Relaxed structures from a DFT study of the etch step *SnF + HCl(g) → *SnF-Cl + H (on 1 F) (HCl splitting its H-Cl bond) on fluorinated rutile SnO2(110), with 4.7 terminal F and 4.7 bridging F per nm²

They can include metastable forms and reference structures, such as a clean host or a free molecule. Learned potentials proposed many of the starting structures, and made any amorphous part.

A slab (F24O84Sn48), relaxed in r2SCAN+rVV10 with the first 78 atoms held:
156
Lattice="11.7086 0 0 4.0184 10.9974 0 0 0 30" pbc="T T F"
F 2.622 1.834 6.001
F 5.241 3.667 6.001
F 7.865 5.499 6.001
F 10.487 7.33 6.001
F 13.108 9.16 6
F 4.019 10.996 6
F 7.162 0.92 6.77
F 9.783 2.751 6.77
F 12.404 4.586 6.769
F 3.317 6.419 6.77
F 5.939 8.251 6.77
F 8.559 10.085 6.769
Sn 11.705 0.003 7.896
Sn 2.618 1.837 7.897
Sn 5.239 3.67 7.898
Sn 7.86 5.502 7.898
Sn 10.481 7.336 7.897
Sn 13.102 9.168 7.897
O 9.626 0.187 8.003
O 4.697 1.655 8.011
O 12.247 2.02 8.004
O 7.318 3.487 8.01
O 3.159 3.853 8.006
O 9.939 5.321 8.011
O 5.781 5.686 8.006
O 12.56 7.154 8.012
O 8.402 7.519 8.005
O 3.473 8.987 8.01
O 11.023 9.352 8.005
O 6.094 10.82 8.011
Sn 5.851 0.004 8.1
Sn 8.472 1.837 8.101
Sn 11.093 3.67 8.098
Sn 13.714 5.503 8.1
Sn 4.627 7.336 8.1
Sn 7.248 9.169 8.099
O 7.161 0.921 9.353
O 9.782 2.755 9.352
O 12.402 4.587 9.352
O 3.316 6.42 9.352
O 5.937 8.254 9.352
O 8.558 10.087 9.352
O 11.704 0.006 9.982
O 2.617 1.838 9.983
O 5.239 3.671 9.983
O 7.86 5.503 9.983
O 10.481 7.336 9.983
O 13.102 9.17 9.983
Sn 1.308 0.92 11.277
Sn 3.929 2.753 11.277
Sn 6.55 4.586 11.278
Sn 9.171 6.419 11.278
Sn 11.792 8.252 11.277
Sn 14.413 10.085 11.277
O 9.217 0.772 11.363
Sn 7.162 0.921 11.416
O 5.106 1.071 11.364
O 11.839 2.604 11.364
Sn 9.783 2.753 11.415
O 7.727 2.903 11.363
O 2.751 4.437 11.364
Sn 12.404 4.586 11.414
O 10.348 4.736 11.364
O 5.373 6.27 11.362
Sn 3.317 6.42 11.415
O 12.969 6.569 11.362
O 7.994 8.103 11.363
Sn 5.938 8.252 11.415
O 3.882 8.402 11.363
O 10.614 9.936 11.362
Sn 8.559 10.085 11.415
O 6.503 10.235 11.362
O 11.706 0.004 12.594
O 2.618 1.837 12.595
O 5.239 3.671 12.595
O 7.86 5.504 12.595
O 10.482 7.336 12.595
O 13.102 9.169 12.594
O 7.162 0.921 13.454
O 9.783 2.754 13.453
O 12.404 4.587 13.453
O 3.317 6.42 13.453
O 5.938 8.252 13.454
O 8.559 10.085 13.453
Sn 11.705 0.004 14.632
Sn 2.618 1.837 14.632
Sn 5.239 3.67 14.633
Sn 7.86 5.503 14.633
Sn 10.482 7.336 14.632
Sn 13.103 9.169 14.632
O 9.65 0.154 14.684
O 4.674 1.688 14.685
O 12.271 1.987 14.684
O 7.295 3.521 14.684
O 3.183 3.819 14.685
O 9.916 5.354 14.685
O 5.804 5.652 14.685
O 12.537 7.187 14.684
O 8.426 7.485 14.685
O 3.45 9.02 14.684
O 11.047 9.318 14.685
O 6.071 10.852 14.684
Sn 5.851 0.004 14.772
Sn 8.472 1.837 14.771
Sn 11.093 3.67 14.771
Sn 13.715 5.503 14.771
Sn 4.627 7.336 14.771
Sn 7.248 9.169 14.771
O 7.162 0.921 16.065
O 9.783 2.754 16.065
O 12.404 4.587 16.065
O 3.316 6.419 16.065
O 5.938 8.253 16.065
O 8.559 10.085 16.065
O 11.705 0.004 16.695
O 2.618 1.837 16.695
O 5.239 3.67 16.695
O 7.86 5.503 16.695
O 10.482 7.336 16.695
O 13.103 9.169 16.695
Sn 1.307 0.921 17.947
Sn 3.928 2.754 17.947
Sn 6.55 4.587 17.948
Sn 9.171 6.42 17.947
Sn 11.792 8.252 17.948
Sn 14.413 10.085 17.947
O 9.241 0.738 18.041
O 5.083 1.103 18.041
O 11.862 2.571 18.042
O 7.704 2.936 18.042
O 2.774 4.404 18.042
O 10.325 4.769 18.041
O 5.396 6.237 18.042
O 12.946 6.602 18.041
O 8.017 8.07 18.042
O 3.859 8.435 18.041
O 10.638 9.903 18.041
O 6.48 10.268 18.041
Sn 7.162 0.921 18.151
Sn 9.783 2.754 18.151
Sn 12.404 4.587 18.151
Sn 3.317 6.42 18.151
Sn 5.938 8.253 18.151
Sn 8.559 10.085 18.151
F 11.706 0.004 19.277
F 2.619 1.837 19.277
F 5.239 3.67 19.277
F 7.86 5.503 19.277
F 10.482 7.336 19.277
F 13.103 9.169 19.277
F 7.16 0.92 20.048
F 9.782 2.753 20.048
F 12.403 4.587 20.048
F 3.316 6.42 20.048
F 5.938 8.253 20.048
F 8.559 10.086 20.048

A slab (ClF24HO84Sn48), relaxed in r2SCAN+rVV10 with the first 78 atoms held:
158
Lattice="11.7086 0 0 4.0184 10.9974 0 0 0 30" pbc="T T F"
F 2.622 1.834 6.001
F 5.241 3.667 6.001
F 7.865 5.499 6.001
F 10.487 7.33 6.001
F 13.108 9.16 6
F 4.019 10.996 6
F 7.162 0.92 6.77
F 9.783 2.751 6.77
F 12.404 4.586 6.769
F 3.317 6.419 6.77
F 5.939 8.251 6.77
F 8.559 10.085 6.769
Sn 11.705 0.003 7.896
Sn 2.618 1.837 7.897
Sn 5.239 3.67 7.898
Sn 7.86 5.502 7.898
Sn 10.481 7.336 7.897
Sn 13.102 9.168 7.897
O 9.626 0.187 8.003
O 4.697 1.655 8.011
O 12.247 2.02 8.004
O 7.318 3.487 8.01
O 3.159 3.853 8.006
O 9.939 5.321 8.011
O 5.781 5.686 8.006
O 12.56 7.154 8.012
O 8.402 7.519 8.005
O 3.473 8.987 8.01
O 11.023 9.352 8.005
O 6.094 10.82 8.011
Sn 5.851 0.004 8.1
Sn 8.472 1.837 8.101
Sn 11.093 3.67 8.098
Sn 13.714 5.503 8.1
Sn 4.627 7.336 8.1
Sn 7.248 9.169 8.099
O 7.161 0.921 9.353
O 9.782 2.755 9.352
O 12.402 4.587 9.352
O 3.316 6.42 9.352
O 5.937 8.254 9.352
O 8.558 10.087 9.352
O 11.704 0.006 9.982
O 2.617 1.838 9.983
O 5.239 3.671 9.983
O 7.86 5.503 9.983
O 10.481 7.336 9.983
O 13.102 9.17 9.983
Sn 1.308 0.92 11.277
Sn 3.929 2.753 11.277
Sn 6.55 4.586 11.278
Sn 9.171 6.419 11.278
Sn 11.792 8.252 11.277
Sn 14.413 10.085 11.277
O 9.217 0.772 11.363
Sn 7.162 0.921 11.416
O 5.106 1.071 11.364
O 11.839 2.604 11.364
Sn 9.783 2.753 11.415
O 7.727 2.903 11.363
O 2.751 4.437 11.364
Sn 12.404 4.586 11.414
O 10.348 4.736 11.364
O 5.373 6.27 11.362
Sn 3.317 6.42 11.415
O 12.969 6.569 11.362
O 7.994 8.103 11.363
Sn 5.938 8.252 11.415
O 3.882 8.402 11.363
O 10.614 9.936 11.362
Sn 8.559 10.085 11.415
O 6.503 10.235 11.362
O 11.706 0.004 12.594
O 2.618 1.837 12.595
O 5.239 3.671 12.595
O 7.86 5.504 12.595
O 10.482 7.336 12.595
O 13.102 9.169 12.594
O 7.162 0.924 13.453
O 9.782 2.755 13.453
O 12.403 4.587 13.453
O 3.317 6.421 13.453
O 5.936 8.253 13.454
O 8.557 10.087 13.452
Sn 11.705 0.005 14.63
Sn 2.617 1.838 14.631
Sn 5.238 3.671 14.632
Sn 7.859 5.504 14.63
Sn 10.483 7.339 14.637
Sn 13.1 9.168 14.637
O 9.649 0.153 14.686
O 4.673 1.688 14.685
O 12.27 1.987 14.682
O 7.294 3.521 14.685
O 3.183 3.82 14.684
O 9.916 5.356 14.691
O 5.803 5.653 14.682
O 12.538 7.187 14.68
O 8.426 7.486 14.685
O 3.449 9.02 14.691
O 11.045 9.321 14.676
O 6.071 10.853 14.685
Sn 5.851 0.006 14.766
Sn 8.472 1.838 14.771
Sn 11.093 3.671 14.771
Sn 13.714 5.504 14.77
Sn 4.626 7.337 14.774
Sn 7.248 9.168 14.767
O 7.161 0.916 16.064
O 9.785 2.749 16.063
O 12.405 4.588 16.065
O 3.316 6.418 16.066
O 5.942 8.252 16.065
O 8.561 10.083 16.06
O 11.707 0.008 16.692
O 2.614 1.839 16.694
O 5.236 3.673 16.695
O 7.851 5.51 16.69
O 10.488 7.351 16.7
O 13.087 9.168 16.703
Sn 1.307 0.924 17.948
Sn 3.925 2.757 17.945
Sn 6.547 4.588 17.949
Sn 9.171 6.418 17.932
Sn 14.414 10.086 17.938
O 9.235 0.739 18.045
O 5.075 1.101 18.031
O 11.862 2.572 18.043
O 7.703 2.94 18.029
O 2.771 4.406 18.043
O 10.323 4.763 18.025
O 5.395 6.238 18.043
O 8.02 8.078 18.049
Sn 11.79 8.256 17.99
O 3.865 8.436 18.033
O 6.483 10.271 18.046
Sn 7.159 0.928 18.148
Sn 9.782 2.753 18.149
O 12.946 6.605 18.051
O 10.632 9.907 18.07
Sn 8.555 10.09 18.139
Sn 12.4 4.589 18.151
Sn 3.315 6.422 18.153
Sn 5.939 8.252 18.151
F 11.707 0.004 19.272
F 2.621 1.836 19.277
F 5.237 3.667 19.276
F 7.861 5.506 19.27
F 10.466 7.295 19.271
F 13.138 9.173 19.278
F 7.103 0.974 20.045
F 9.772 2.752 20.046
F 12.392 4.592 20.047
F 3.329 6.422 20.049
F 5.953 8.263 20.048
F 8.558 10.117 20.056
H 10.017 9.698 21.186
Cl 11.059 9.097 21.662

A slab (ClF24HO84Sn48), relaxed in r2SCAN+rVV10 with the first 78 atoms held:
158
Lattice="11.7086 0 0 4.0184 10.9974 0 0 0 30" pbc="T T F"
F 2.622 1.834 6.001
F 5.241 3.667 6.001
F 7.865 5.499 6.001
F 10.487 7.33 6.001
F 13.108 9.16 6
F 4.019 10.996 6
F 7.162 0.92 6.77
F 9.783 2.751 6.77
F 12.404 4.586 6.769
F 3.317 6.419 6.77
F 5.939 8.251 6.77
F 8.559 10.085 6.769
Sn 11.705 0.003 7.896
Sn 2.618 1.837 7.897
Sn 5.239 3.67 7.898
Sn 7.86 5.502 7.898
Sn 10.481 7.336 7.897
Sn 13.102 9.168 7.897
O 9.626 0.187 8.003
O 4.697 1.655 8.011
O 12.247 2.02 8.004
O 7.318 3.487 8.01
O 3.159 3.853 8.006
O 9.939 5.321 8.011
O 5.781 5.686 8.006
O 12.56 7.154 8.012
O 8.402 7.519 8.005
O 3.473 8.987 8.01
O 11.023 9.352 8.005
O 6.094 10.82 8.011
Sn 5.851 0.004 8.1
Sn 8.472 1.837 8.101
Sn 11.093 3.67 8.098
Sn 13.714 5.503 8.1
Sn 4.627 7.336 8.1
Sn 7.248 9.169 8.099
O 7.161 0.921 9.353
O 9.782 2.755 9.352
O 12.402 4.587 9.352
O 3.316 6.42 9.352
O 5.937 8.254 9.352
O 8.558 10.087 9.352
O 11.704 0.006 9.982
O 2.617 1.838 9.983
O 5.239 3.671 9.983
O 7.86 5.503 9.983
O 10.481 7.336 9.983
O 13.102 9.17 9.983
Sn 1.308 0.92 11.277
Sn 3.929 2.753 11.277
Sn 6.55 4.586 11.278
Sn 9.171 6.419 11.278
Sn 11.792 8.252 11.277
Sn 14.413 10.085 11.277
O 9.217 0.772 11.363
Sn 7.162 0.921 11.416
O 5.106 1.071 11.364
O 11.839 2.604 11.364
Sn 9.783 2.753 11.415
O 7.727 2.903 11.363
O 2.751 4.437 11.364
Sn 12.404 4.586 11.414
O 10.348 4.736 11.364
O 5.373 6.27 11.362
Sn 3.317 6.42 11.415
O 12.969 6.569 11.362
O 7.994 8.103 11.363
Sn 5.938 8.252 11.415
O 3.882 8.402 11.363
O 10.614 9.936 11.362
Sn 8.559 10.085 11.415
O 6.503 10.235 11.362
O 11.706 0.004 12.594
O 2.618 1.837 12.595
O 5.239 3.671 12.595
O 7.86 5.504 12.595
O 10.482 7.336 12.595
O 13.102 9.169 12.594
O 7.162 0.918 13.453
O 9.785 2.752 13.452
O 12.406 4.587 13.453
O 3.316 6.419 13.454
O 5.938 8.253 13.454
O 8.559 10.084 13.453
Sn 11.706 0.004 14.631
Sn 2.619 1.837 14.631
Sn 5.242 3.671 14.637
Sn 7.858 5.501 14.637
Sn 10.482 7.335 14.63
Sn 13.103 9.168 14.631
O 9.65 0.153 14.685
O 4.675 1.689 14.687
O 12.271 1.987 14.685
O 7.296 3.518 14.677
O 3.185 3.819 14.691
O 9.915 5.353 14.684
O 5.804 5.653 14.681
O 12.538 7.186 14.683
O 8.426 7.484 14.691
O 3.45 9.02 14.684
O 11.047 9.318 14.686
O 6.072 10.852 14.682
Sn 5.851 0.004 14.771
Sn 8.472 1.836 14.767
Sn 11.094 3.671 14.767
Sn 13.716 5.503 14.773
Sn 4.627 7.336 14.771
Sn 7.248 9.168 14.772
O 7.162 0.925 16.064
O 9.781 2.757 16.06
O 12.4 4.587 16.065
O 3.318 6.42 16.066
O 5.936 8.252 16.066
O 8.557 10.09 16.064
O 11.709 0.003 16.694
O 2.616 1.834 16.693
O 5.254 3.671 16.702
O 7.854 5.488 16.701
O 10.489 7.33 16.691
O 13.104 9.167 16.694
Sn 1.308 0.918 17.949
Sn 3.928 2.753 17.938
Sn 9.171 6.421 17.934
Sn 11.794 8.251 17.948
Sn 14.417 10.082 17.944
O 9.247 0.74 18.03
O 5.088 1.103 18.047
O 11.859 2.568 18.047
O 2.769 4.404 18.032
Sn 6.552 4.584 17.988
O 12.946 6.601 18.044
O 8.018 8.074 18.028
O 3.86 8.432 18.042
O 10.638 9.899 18.03
O 6.481 10.268 18.042
Sn 7.164 0.914 18.148
Sn 9.786 2.75 18.14
O 7.709 2.932 18.069
O 10.322 4.761 18.05
O 5.397 6.236 18.052
Sn 12.404 4.587 18.151
Sn 3.318 6.417 18.153
Sn 5.94 8.251 18.152
Sn 8.559 10.085 18.15
F 11.703 0.004 19.277
F 2.617 1.839 19.272
F 5.205 3.668 19.277
F 7.876 5.537 19.273
F 10.48 7.335 19.27
F 13.104 9.173 19.275
F 7.22 0.868 20.045
F 12.394 4.576 20.048
F 3.308 6.416 20.05
F 5.94 8.267 20.048
F 8.571 10.085 20.047
F 9.783 2.719 20.056
H 8.309 3.131 21.213
Cl 7.266 3.722 21.694

A slab (ClF24HO84Sn48), relaxed in r2SCAN+rVV10 with the first 78 atoms held:
158
Lattice="11.7086 0 0 4.0184 10.9974 0 0 0 30" pbc="T T F"
F 2.622 1.834 6.001
F 5.241 3.667 6.001
F 7.865 5.499 6.001
F 10.487 7.33 6.001
F 13.108 9.16 6
F 4.019 10.996 6
F 7.162 0.92 6.77
F 9.783 2.751 6.77
F 12.404 4.586 6.769
F 3.317 6.419 6.77
F 5.939 8.251 6.77
F 8.559 10.085 6.769
Sn 11.705 0.003 7.896
Sn 2.618 1.837 7.897
Sn 5.239 3.67 7.898
Sn 7.86 5.502 7.898
Sn 10.481 7.336 7.897
Sn 13.102 9.168 7.897
O 9.626 0.187 8.003
O 4.697 1.655 8.011
O 12.247 2.02 8.004
O 7.318 3.487 8.01
O 3.159 3.853 8.006
O 9.939 5.321 8.011
O 5.781 5.686 8.006
O 12.56 7.154 8.012
O 8.402 7.519 8.005
O 3.473 8.987 8.01
O 11.023 9.352 8.005
O 6.094 10.82 8.011
Sn 5.851 0.004 8.1
Sn 8.472 1.837 8.101
Sn 11.093 3.67 8.098
Sn 13.714 5.503 8.1
Sn 4.627 7.336 8.1
Sn 7.248 9.169 8.099
O 7.161 0.921 9.353
O 9.782 2.755 9.352
O 12.402 4.587 9.352
O 3.316 6.42 9.352
O 5.937 8.254 9.352
O 8.558 10.087 9.352
O 11.704 0.006 9.982
O 2.617 1.838 9.983
O 5.239 3.671 9.983
O 7.86 5.503 9.983
O 10.481 7.336 9.983
O 13.102 9.17 9.983
Sn 1.308 0.92 11.277
Sn 3.929 2.753 11.277
Sn 6.55 4.586 11.278
Sn 9.171 6.419 11.278
Sn 11.792 8.252 11.277
Sn 14.413 10.085 11.277
O 9.217 0.772 11.363
Sn 7.162 0.921 11.416
O 5.106 1.071 11.364
O 11.839 2.604 11.364
Sn 9.783 2.753 11.415
O 7.727 2.903 11.363
O 2.751 4.437 11.364
Sn 12.404 4.586 11.414
O 10.348 4.736 11.364
O 5.373 6.27 11.362
Sn 3.317 6.42 11.415
O 12.969 6.569 11.362
O 7.994 8.103 11.363
Sn 5.938 8.252 11.415
O 3.882 8.402 11.363
O 10.614 9.936 11.362
Sn 8.559 10.085 11.415
O 6.503 10.235 11.362
O 11.706 0.004 12.594
O 2.618 1.837 12.595
O 5.239 3.671 12.595
O 7.86 5.504 12.595
O 10.482 7.336 12.595
O 13.102 9.169 12.594
O 9.758 2.749 13.438
O 12.42 4.608 13.433
O 7.166 0.929 13.468
O 3.305 6.429 13.453
O 5.936 8.26 13.452
O 8.554 10.097 13.464
Sn 11.695 0.018 14.629
Sn 2.626 1.833 14.628
O 12.292 1.988 14.644
Sn 10.475 7.333 14.619
Sn 13.094 9.175 14.624
O 9.638 0.153 14.673
O 4.679 1.693 14.704
O 7.296 3.519 14.675
Sn 5.246 3.674 14.659
Sn 11.1 3.674 14.693
O 3.19 3.819 14.706
O 9.898 5.357 14.696
Sn 7.841 5.507 14.659
O 5.79 5.654 14.667
O 12.532 7.192 14.709
O 8.419 7.493 14.685
O 3.442 9.03 14.694
O 11.037 9.315 14.667
O 6.07 10.848 14.701
Sn 5.862 0.013 14.772
Sn 8.459 1.835 14.824
Sn 2.012 5.506 14.784
Sn 4.624 7.347 14.762
Sn 7.246 9.172 14.771
O 9.917 2.67 15.988
O 12.358 4.601 16.013
O 7.151 0.853 16.126
O 3.33 6.436 16.057
O 5.933 8.261 16.064
O 8.581 10.089 16.087
O 11.672 0.023 16.693
O 2.621 1.8 16.696
O 7.764 5.565 16.729
O 10.433 7.407 16.682
O 13.044 9.214 16.692
O 5.262 3.658 16.756
O 7.86 3.003 17.523
O 2.658 4.429 17.844
Sn 1.27 0.936 17.939
Sn 3.86 2.808 17.946
Sn 9.122 6.449 17.915
Sn 11.82 8.185 17.907
Sn 14.379 10.098 17.948
O 9.23 0.769 18.046
Sn 9.827 2.781 18.038
O 10.312 4.808 17.953
O 12.961 6.595 17.98
O 3.827 8.436 18.024
O 6.422 10.281 18.044
O 5.082 1.147 18.102
O 11.867 2.596 18.056
Sn 6.543 4.531 18.113
Sn 12.362 4.622 18.098
O 5.407 6.242 18.074
Sn 3.337 6.377 18.14
O 7.993 8.123 18.064
Sn 5.905 8.244 18.148
Sn 8.456 10.152 18.129
Sn 7.158 1.237 18.255
O 10.609 9.837 18.305
F 11.676 0.019 19.277
F 2.577 1.842 19.272
F 4.637 4.061 19.283
F 7.904 5.552 19.312
F 10.497 7.297 19.251
F 13.081 9.122 19.265
H 10.686 9.977 19.297
F 6.668 3.084 19.537
F 9.571 2.848 19.925
F 12.367 4.624 19.999
F 3.198 6.458 20.029
F 5.901 8.31 20.047
F 8.558 10.115 20.032
Cl 7.316 0.494 20.497
